Relaxed surfaces of BiWOsO7 (P21)

Miller indices refer to the conventional cell with roughly a = 5.4 Å, b = 5.5 Å, c = 9.6 Å, beta = 106.4°. A slab's termination, or an adsorbate's site, needn't be the most stable one. Unless it was free, the lattice is the bulk crystal's, which may come from another functional.

A (001) slab (8 Bi, 56 O, 8 Os and 8 W atoms), relaxed in r2SCAN:
80
Lattice="5.3431 0 0 -0.0003 10.7615 0 0 0 31.8952" pbc="T T F"
O 1.665 0.058 7.362
O 1.664 5.439 7.362
O 3.667 2.654 7.5
O 3.666 8.034 7.5
W 1.334 0.08 9.007
W 1.334 5.46 9.007
Os 3.96 2.786 9.166
O 5.154 4.408 9.177
Os 3.96 8.166 9.167
O 5.154 9.789 9.177
O 0.277 1.696 9.317
O 0.277 7.076 9.317
O 2.759 1.238 9.748
O 2.448 3.979 9.705
O 2.759 6.619 9.748
O 2.448 9.359 9.705
Bi 1.263 2.463 11.331
O 4.354 2.925 11.286
Bi 1.263 7.844 11.331
O 4.353 8.306 11.286
O 0.929 0.241 11.549
Bi 4.018 5.152 11.501
O 0.928 5.622 11.549
Bi 4.018 10.533 11.501
O 2.827 1.295 13.114
O 2.526 3.935 13.07
O 2.827 6.676 13.114
O 2.526 9.316 13.07
O 5.014 4.372 13.512
O 5.013 9.753 13.512
Os 1.318 0.092 13.662
O 0.109 1.698 13.668
Os 1.318 5.473 13.662
O 0.109 7.078 13.668
W 3.945 2.766 13.82
W 3.945 8.146 13.82
O 1.656 5.358 15.322
O 1.656 10.738 15.322
O 3.589 2.761 15.463
O 3.589 8.142 15.463
O 4.334 0.072 16.433
O 4.334 5.453 16.433
O 0.922 2.667 16.574
O 0.922 8.047 16.574
W 3.976 0.077 18.076
W 3.976 5.458 18.076
Os 1.261 2.783 18.236
O 2.469 4.391 18.229
Os 1.261 8.164 18.236
O 2.468 9.772 18.229
O 2.908 1.684 18.383
O 2.908 7.065 18.383
O 0.053 1.244 18.827
O 5.096 3.987 18.783
O 0.053 6.625 18.827
O 5.096 9.368 18.783
O 1.652 2.931 20.348
O 1.652 8.312 20.348
Bi 3.907 2.463 20.396
Bi 3.907 7.844 20.396
O 3.568 0.237 20.611
Bi 1.316 5.154 20.565
O 3.568 5.618 20.611
Bi 1.315 10.534 20.565
O 5.163 3.929 22.145
O 5.162 9.31 22.145
O 0.129 1.29 22.189
O 0.129 6.671 22.189
O 2.301 4.385 22.582
O 2.3 9.766 22.582
Os 3.962 0.095 22.729
O 2.765 1.715 22.726
Os 3.962 5.476 22.729
O 2.765 7.096 22.726
W 1.244 2.77 22.89
W 1.244 8.15 22.89
O 4.257 5.34 24.395
O 4.257 10.721 24.395
O 0.908 2.749 24.534
O 0.908 8.13 24.534
